Relaxed structures from a DFT study of the etch step (*Si)2(*SiH)SiH + HCl(g) → (*Si)2SiHCl + *SiH2 (HCl breaking the Si-Si dimer bond; biaxially strained by +2%) on Si(100)-(2×1), with one H on each dimer atom

They can include metastable forms, forms that only their symmetry keeps from distorting, and reference structures, such as a clean host or a free molecule. Many lattices were held, and may come from another functional. Learned potentials proposed many of the starting structures, and made any amorphous part.

A slab (1 Cl, 25 H and 56 Si atoms), relaxed in r2SCAN+rVV10 with the first 32 atoms held:
82
Lattice="11.089 0 0 0 11.089 0 0 0 25" pbc="T T F"
H 0.822 0.822 6.005
H 6.364 0.82 6
H 1.95 1.95 6.005
H 7.497 1.953 6
H 3.594 3.594 6.005
H 9.136 3.592 6
H 4.723 4.723 6.005
H 10.269 4.725 6
H 0.82 6.364 6
H 6.366 6.366 6.005
H 1.953 7.497 6
H 7.495 7.495 6.005
H 3.592 9.136 6
H 9.139 9.139 6.005
H 4.725 10.269 6
H 10.267 10.267 6.005
Si 0 0 6.928
Si 5.545 0 6.928
Si 2.772 2.772 6.928
Si 8.317 2.772 6.928
Si 0 5.545 6.928
Si 5.545 5.545 6.928
Si 2.772 8.317 6.928
Si 8.317 8.317 6.928
Si 4.158 1.386 8.287
Si 9.703 1.386 8.287
Si 1.386 4.158 8.287
Si 6.931 4.158 8.287
Si 4.158 6.931 8.287
Si 9.703 6.931 8.287
Si 1.386 9.703 8.287
Si 6.931 9.703 8.287
Si 8.292 0.024 9.619
Si 5.567 2.749 9.62
Si 11.067 2.796 9.619
Si 8.341 5.52 9.619
Si 2.749 5.567 9.62
Si 0.024 8.293 9.619
Si 5.521 8.341 9.619
Si 2.796 11.066 9.619
Si 1.387 1.386 10.865
Si 4.156 4.156 10.867
Si 6.932 6.932 10.862
Si 9.702 9.702 10.862
Si 6.929 1.386 11.046
Si 9.704 4.158 11.045
Si 1.386 6.929 11.046
Si 4.159 9.703 11.046
Si 5.546 5.545 12.148
Si 0 11.087 12.148
Si 2.773 2.769 12.16
Si 8.317 8.316 12.153
Si 5.543 -0.001 12.433
Si 8.318 2.771 12.427
Si 0 5.543 12.432
Si 2.77 8.318 12.428
Si 9.792 1.298 13.631
Si 4.069 1.467 13.648
Si 1.467 4.064 13.644
Si 6.847 4.247 13.63
Si 4.251 6.851 13.631
Si 9.617 7.018 13.638
Si 7.019 9.616 13.637
Si 1.298 9.792 13.633
Si 2.236 0.524 14.837
Si 0.525 2.232 14.835
Si 5.025 3.299 14.823
Si 3.315 5.009 14.803
Si 7.787 6.074 14.824
Si 6.08 7.785 14.826
Si 10.558 8.85 14.823
Si 8.85 10.559 14.823
H 2.592 0.141 16.233
H 0.141 2.593 16.23
H 5.395 2.962 16.228
H 2.966 5.386 16.215
H 8.142 5.713 16.229
H 5.718 8.14 16.23
H 10.917 8.495 16.228
H 8.494 10.918 16.227
H 2.881 3.938 17.469
Cl 2.764 2.817 18.087

A slab (1 Cl, 25 H and 56 Si atoms), relaxed in r2SCAN+rVV10 with the first 32 atoms held:
82
Lattice="11.089 0 0 0 11.089 0 0 0 25" pbc="T T F"
H 0.822 0.822 6.005
H 6.364 0.82 6
H 1.95 1.95 6.005
H 7.497 1.953 6
H 3.594 3.594 6.005
H 9.136 3.592 6
H 4.723 4.723 6.005
H 10.269 4.725 6
H 0.82 6.364 6
H 6.366 6.366 6.005
H 1.953 7.497 6
H 7.495 7.495 6.005
H 3.592 9.136 6
H 9.139 9.139 6.005
H 4.725 10.269 6
H 10.267 10.267 6.005
Si 0 0 6.928
Si 5.545 0 6.928
Si 2.772 2.772 6.928
Si 8.317 2.772 6.928
Si 0 5.545 6.928
Si 5.545 5.545 6.928
Si 2.772 8.317 6.928
Si 8.317 8.317 6.928
Si 4.158 1.386 8.287
Si 9.703 1.386 8.287
Si 1.386 4.158 8.287
Si 6.931 4.158 8.287
Si 4.158 6.931 8.287
Si 9.703 6.931 8.287
Si 1.386 9.703 8.287
Si 6.931 9.703 8.287
Si 8.294 0.024 9.62
Si 5.568 2.75 9.62
Si 11.065 2.796 9.619
Si 8.339 5.521 9.619
Si 2.75 5.568 9.62
Si 0.024 8.294 9.62
Si 5.521 8.339 9.619
Si 2.796 11.065 9.619
Si 1.384 1.384 10.862
Si 4.16 4.16 10.867
Si 6.931 6.931 10.866
Si 9.702 9.702 10.864
Si 6.931 1.388 11.046
Si 9.702 4.159 11.046
Si 1.388 6.931 11.046
Si 4.159 9.702 11.046
Si 2.77 2.77 12.149
Si -0.001 0 12.151
Si 5.546 5.547 12.158
Si 8.317 8.317 12.154
Si 8.316 2.774 12.432
Si 11.087 5.547 12.429
Si 2.774 8.317 12.432
Si 5.547 11.088 12.429
Si 9.789 1.297 13.637
Si 4.064 1.466 13.633
Si 1.466 4.064 13.632
Si 6.849 4.25 13.645
Si 4.25 6.849 13.645
Si 9.614 7.017 13.639
Si 7.017 9.615 13.638
Si 1.297 9.789 13.637
Si 2.237 0.528 14.828
Si 0.528 2.237 14.828
Si 5.009 3.299 14.811
Si 3.299 5.009 14.811
Si 7.789 6.08 14.839
Si 6.08 7.79 14.839
Si 10.556 8.848 14.825
Si 8.848 10.556 14.825
H 2.597 0.17 16.231
H 0.17 2.597 16.231
H 5.346 2.939 16.224
H 2.937 5.346 16.223
H 8.166 5.723 16.236
H 5.725 8.168 16.236
H 10.911 8.497 16.231
H 8.497 10.912 16.231
H 4.803 4.807 17.571
Cl 5.535 5.556 18.312

A slab (1 Cl, 25 H and 56 Si atoms), relaxed in r2SCAN+rVV10 with the first 32 atoms held:
82
Lattice="11.089 0 0 0 11.089 0 0 0 25" pbc="T T F"
H 0.822 0.822 6.005
H 6.364 0.82 6
H 1.95 1.95 6.005
H 7.497 1.953 6
H 3.594 3.594 6.005
H 9.136 3.592 6
H 4.723 4.723 6.005
H 10.269 4.725 6
H 0.82 6.364 6
H 6.366 6.366 6.005
H 1.953 7.497 6
H 7.495 7.495 6.005
H 3.592 9.136 6
H 9.139 9.139 6.005
H 4.725 10.269 6
H 10.267 10.267 6.005
Si 0 0 6.928
Si 5.545 0 6.928
Si 2.772 2.772 6.928
Si 8.317 2.772 6.928
Si 0 5.545 6.928
Si 5.545 5.545 6.928
Si 2.772 8.317 6.928
Si 8.317 8.317 6.928
Si 4.158 1.386 8.287
Si 9.703 1.386 8.287
Si 1.386 4.158 8.287
Si 6.931 4.158 8.287
Si 4.158 6.931 8.287
Si 9.703 6.931 8.287
Si 1.386 9.703 8.287
Si 6.931 9.703 8.287
Si 8.295 0.023 9.617
Si 5.57 2.747 9.622
Si 11.084 2.791 9.619
Si 8.321 5.528 9.62
Si 2.748 5.569 9.621
Si 0.022 8.295 9.618
Si 5.526 8.321 9.619
Si 2.789 11.085 9.619
Si 1.413 1.415 10.91
Si 4.159 4.158 10.869
Si 6.903 6.905 10.911
Si 9.702 9.703 10.864
Si 6.935 1.383 11.043
Si 9.703 4.159 10.999
Si 1.384 6.934 11.042
Si 4.158 9.704 10.998
Si 0.004 0.006 12.151
Si 2.82 2.811 12.227
Si 5.506 5.498 12.228
Si 8.311 8.313 12.153
Si 8.351 2.781 12.392
Si 11.056 5.538 12.392
Si 2.779 8.353 12.392
Si 5.537 11.056 12.392
Si 9.792 1.303 13.629
Si 4.11 1.423 13.645
Si 1.421 4.093 13.645
Si 6.894 4.206 13.645
Si 4.221 6.897 13.643
Si 9.611 7.015 13.63
Si 7.011 9.612 13.63
Si 1.299 9.795 13.631
Si 2.245 0.527 14.83
Si 0.525 2.237 14.839
Si 7.789 6.07 14.83
Si 6.078 7.789 14.839
Si 10.552 8.852 14.81
Si 8.843 10.56 14.81
Si 5.637 2.679 14.942
Si 2.56 5.757 14.892
H 1.516 6.795 15.138
H 6.614 1.7 15.505
H 4.969 3.349 16.084
H 2.589 0.163 16.236
H 0.162 2.586 16.244
H 8.154 5.728 16.236
H 5.731 8.152 16.244
H 10.898 8.506 16.22
H 8.495 10.911 16.217
Cl 3.133 5.196 16.802

A slab (1 Cl, 25 H and 56 Si atoms), relaxed in r2SCAN+rVV10 with the first 32 atoms held:
82
Lattice="11.089 0 0 0 11.089 0 0 0 25" pbc="T T F"
H 0.822 0.822 6.005
H 6.364 0.82 6
H 1.95 1.95 6.005
H 7.497 1.953 6
H 3.594 3.594 6.005
H 9.136 3.592 6
H 4.723 4.723 6.005
H 10.269 4.725 6
H 0.82 6.364 6
H 6.366 6.366 6.005
H 1.953 7.497 6
H 7.495 7.495 6.005
H 3.592 9.136 6
H 9.139 9.139 6.005
H 4.725 10.269 6
H 10.267 10.267 6.005
Si 0 0 6.928
Si 5.545 0 6.928
Si 2.772 2.772 6.928
Si 8.317 2.772 6.928
Si 0 5.545 6.928
Si 5.545 5.545 6.928
Si 2.772 8.317 6.928
Si 8.317 8.317 6.928
Si 4.158 1.386 8.287
Si 9.703 1.386 8.287
Si 1.386 4.158 8.287
Si 6.931 4.158 8.287
Si 4.158 6.931 8.287
Si 9.703 6.931 8.287
Si 1.386 9.703 8.287
Si 6.931 9.703 8.287
Si 8.293 0.023 9.619
Si 5.568 2.748 9.62
Si 11.066 2.796 9.619
Si 8.341 5.521 9.618
Si 2.749 5.567 9.619
Si 0.024 8.292 9.619
Si 5.521 8.341 9.618
Si 2.796 11.066 9.619
Si 1.387 1.387 10.865
Si 4.157 4.156 10.866
Si 6.932 6.932 10.862
Si 9.702 9.702 10.863
Si 6.93 1.386 11.046
Si 9.704 4.158 11.044
Si 1.386 6.929 11.045
Si 4.159 9.704 11.045
Si -0.001 -0.001 12.149
Si 5.547 5.545 12.147
Si 2.773 2.77 12.16
Si 8.317 8.317 12.153
Si 5.543 0 12.432
Si 8.318 2.771 12.427
Si 0 5.543 12.432
Si 2.77 8.319 12.427
Si 9.79 1.298 13.632
Si 4.069 1.468 13.647
Si 1.467 4.065 13.644
Si 6.847 4.247 13.63
Si 4.251 6.851 13.63
Si 9.616 7.017 13.638
Si 7.019 9.616 13.638
Si 1.298 9.792 13.634
Si 2.236 0.526 14.836
Si 0.524 2.234 14.834
Si 5.024 3.3 14.823
Si 3.315 5.011 14.802
Si 7.786 6.074 14.824
Si 6.079 7.785 14.826
Si 10.558 8.849 14.823
Si 8.849 10.559 14.824
H 2.592 0.147 16.234
H 0.142 2.593 16.23
H 5.391 2.962 16.228
H 2.965 5.39 16.214
H 8.14 5.714 16.229
H 5.717 8.141 16.23
H 10.916 8.494 16.228
H 8.492 10.917 16.229
H 2.873 3.955 17.472
Cl 2.752 2.852 18.123

A slab (1 Cl, 25 H and 56 Si atoms), relaxed in r2SCAN+rVV10 with the first 32 atoms held:
82
Lattice="11.089 0 0 0 11.089 0 0 0 25" pbc="T T F"
H 0.822 0.822 6.005
H 6.364 0.82 6
H 1.95 1.95 6.005
H 7.497 1.953 6
H 3.594 3.594 6.005
H 9.136 3.592 6
H 4.723 4.723 6.005
H 10.269 4.725 6
H 0.82 6.364 6
H 6.366 6.366 6.005
H 1.953 7.497 6
H 7.495 7.495 6.005
H 3.592 9.136 6
H 9.139 9.139 6.005
H 4.725 10.269 6
H 10.267 10.267 6.005
Si 0 0 6.928
Si 5.545 0 6.928
Si 2.772 2.772 6.928
Si 8.317 2.772 6.928
Si 0 5.545 6.928
Si 5.545 5.545 6.928
Si 2.772 8.317 6.928
Si 8.317 8.317 6.928
Si 4.158 1.386 8.287
Si 9.703 1.386 8.287
Si 1.386 4.158 8.287
Si 6.931 4.158 8.287
Si 4.158 6.931 8.287
Si 9.703 6.931 8.287
Si 1.386 9.703 8.287
Si 6.931 9.703 8.287
Si 8.293 0.024 9.619
Si 5.568 2.749 9.62
Si 11.065 2.796 9.619
Si 8.339 5.521 9.619
Si 2.75 5.568 9.62
Si 0.024 8.293 9.619
Si 5.521 8.34 9.619
Si 2.796 11.064 9.619
Si 1.385 1.385 10.862
Si 4.16 4.159 10.866
Si 6.931 6.931 10.865
Si 9.703 9.703 10.863
Si 6.931 1.387 11.046
Si 9.702 4.158 11.045
Si 1.388 6.931 11.046
Si 4.158 9.701 11.045
Si 2.771 2.771 12.149
Si 0 0 12.151
Si 5.544 5.547 12.157
Si 8.317 8.318 12.151
Si 8.317 2.772 12.432
Si -0.001 5.545 12.428
Si 2.774 8.316 12.433
Si 5.547 11.086 12.428
Si 9.79 1.298 13.637
Si 4.066 1.464 13.63
Si 1.47 4.069 13.632
Si 6.85 4.251 13.641
Si 4.249 6.847 13.646
Si 9.616 7.018 13.633
Si 7.018 9.613 13.637
Si 1.298 9.789 13.636
Si 2.237 0.53 14.825
Si 0.53 2.24 14.824
Si 5.004 3.304 14.802
Si 3.294 5.016 14.822
Si 7.792 6.081 14.833
Si 6.08 7.788 14.837
Si 10.557 8.847 14.824
Si 8.848 10.556 14.824
H 2.598 0.174 16.229
H 0.174 2.598 16.23
H 5.358 2.924 16.211
H 2.93 5.357 16.228
H 8.172 5.719 16.228
H 5.723 8.165 16.235
H 10.915 8.49 16.228
H 8.491 10.914 16.229
H 5.442 4.386 17.477
Cl 5.586 5.442 18.195

A slab (1 Cl, 25 H and 56 Si atoms), relaxed in r2SCAN+rVV10 with the first 32 atoms held:
82
Lattice="11.089 0 0 0 11.089 0 0 0 25" pbc="T T F"
H 0.822 0.822 6.006
H 6.364 0.82 6
H 1.95 1.95 6.006
H 7.497 1.953 6
H 3.594 3.594 6.006
H 9.136 3.592 6
H 4.723 4.723 6.006
H 10.269 4.725 6
H 0.82 6.364 6
H 6.366 6.366 6.006
H 1.953 7.497 6
H 7.495 7.495 6.006
H 3.592 9.136 6
H 9.139 9.139 6.006
H 4.725 10.269 6
H 10.267 10.267 6.006
Si 0 0 6.928
Si 5.544 0 6.928
Si 2.772 2.772 6.928
Si 8.317 2.772 6.928
Si 0 5.544 6.928
Si 5.544 5.544 6.928
Si 2.772 8.317 6.928
Si 8.317 8.317 6.928
Si 4.158 1.386 8.287
Si 9.703 1.386 8.287
Si 1.386 4.158 8.287
Si 6.931 4.158 8.287
Si 4.158 6.931 8.287
Si 9.703 6.931 8.287
Si 1.386 9.703 8.287
Si 6.931 9.703 8.287
Si 8.296 0.021 9.619
Si 5.57 2.746 9.622
Si 11.085 2.79 9.62
Si 8.321 5.527 9.619
Si 2.748 5.568 9.621
Si 0.022 8.294 9.618
Si 5.528 8.321 9.619
Si 2.789 11.084 9.62
Si 1.413 1.412 10.913
Si 4.159 4.158 10.87
Si 6.904 6.903 10.911
Si 9.702 9.703 10.867
Si 6.936 1.382 11.046
Si 9.704 4.157 10.998
Si 1.383 6.933 11.043
Si 4.16 9.703 10.998
Si 0.005 0.005 12.156
Si 2.819 2.813 12.229
Si 5.507 5.497 12.229
Si 8.312 8.309 12.156
Si 8.352 2.78 12.395
Si 11.055 5.536 12.395
Si 2.78 8.35 12.392
Si 5.537 11.054 12.394
Si 9.793 1.3 13.635
Si 4.109 1.421 13.645
Si 1.42 4.093 13.648
Si 6.892 4.206 13.649
Si 4.224 6.897 13.645
Si 9.613 7.011 13.635
Si 7.014 9.61 13.635
Si 1.301 9.79 13.634
Si 2.247 0.524 14.833
Si 0.528 2.235 14.842
Si 7.79 6.068 14.836
Si 6.079 7.787 14.843
Si 10.556 8.848 14.816
Si 8.846 10.556 14.816
Si 5.663 2.65 14.939
Si 2.571 5.747 14.895
H 1.53 6.781 15.17
H 6.664 1.65 15.422
H 5.045 3.267 16.137
H 2.59 0.163 16.24
H 0.167 2.582 16.248
H 8.149 5.724 16.243
H 5.728 8.146 16.247
H 10.903 8.505 16.226
H 8.496 10.905 16.223
Cl 3.181 5.149 16.783
